Relaxed crystal structures

NdOI (P4/nmm), relaxed in PBE:
{"group": "P4/nmm", "origin": 2, "cell": {"a": 4.092, "c": 10.407}, "sites": [["Nd", "2c", 0.25, 0.25, 0.1124], ["O", "2a", 0.75, 0.25, 0], ["I", "2c", 0.25, 0.25, 0.7025]]}

Nd2LuO4I (P4/mmm), relaxed in PBE:
{"group": "P4/mmm", "cell": {"a": 4.016, "c": 9.639}, "sites": [["Lu", "1a", 0, 0, 0], ["Nd", "2h", 0.5, 0.5, 0.2462], ["O", "4i", 0, 0.5, 0.1392], ["I", "1b", 0, 0, 0.5]]}

Tb3O4I (Cmcm), relaxed in PBE:
{"group": "Cmcm", "cell": {"a": 4.163, "b": 12.026, "c": 11.801}, "sites": [["Tb", "8f", 0, 0.3067, 0.1054], ["Tb", "4c", 0, 0.6122, 0.25], ["O", "8f", 0, 0.7266, 0.0914], ["O", "4c", 0, 0.1843, 0.25], ["O", "4c", 0, 0.427, 0.25], ["I", "4a", 0, 0, 0]]}

NdHo2O4I (Cmcm), relaxed in PBE:
{"group": "Cmcm", "cell": {"a": 4.162, "b": 12.354, "c": 11.688}, "sites": [["Ho", "8f", 0, 0.3009, 0.106], ["Nd", "4c", 0, 0.6028, 0.25], ["O", "8f", 0, 0.7276, 0.0885], ["O", "4c", 0, 0.1838, 0.25], ["O", "4c", 0, 0.4153, 0.25], ["I", "4a", 0, 0, 0]]}

Er3O4I (Cmcm), relaxed in PBE:
{"group": "Cmcm", "cell": {"a": 4.104, "b": 11.812, "c": 11.578}, "sites": [["Er", "8f", 0, 0.3054, 0.1057], ["Er", "4c", 0, 0.6118, 0.25], ["O", "8f", 0, 0.7265, 0.0914], ["O", "4c", 0, 0.1824, 0.25], ["O", "4c", 0, 0.4262, 0.25], ["I", "4a", 0, 0, 0]]}

Lu3O4I (Cmcm), relaxed in PBE:
{"group": "Cmcm", "cell": {"a": 4.082, "b": 11.706, "c": 11.477}, "sites": [["Lu", "8f", 0, 0.3049, 0.1058], ["Lu", "4c", 0, 0.6114, 0.25], ["O", "8f", 0, 0.7263, 0.0914], ["O", "4c", 0, 0.181, 0.25], ["O", "4c", 0, 0.426, 0.25], ["I", "4a", 0, 0, 0]]}

Er2YO4I (Cmcm), relaxed in PBE:
{"group": "Cmcm", "cell": {"a": 4.111, "b": 11.907, "c": 11.593}, "sites": [["Er", "8f", 0, 0.3042, 0.1057], ["Y", "4c", 0, 0.6094, 0.25], ["O", "8f", 0, 0.7269, 0.0906], ["O", "4c", 0, 0.1823, 0.25], ["O", "4c", 0, 0.424, 0.25], ["I", "4a", 0, 0, 0]]}
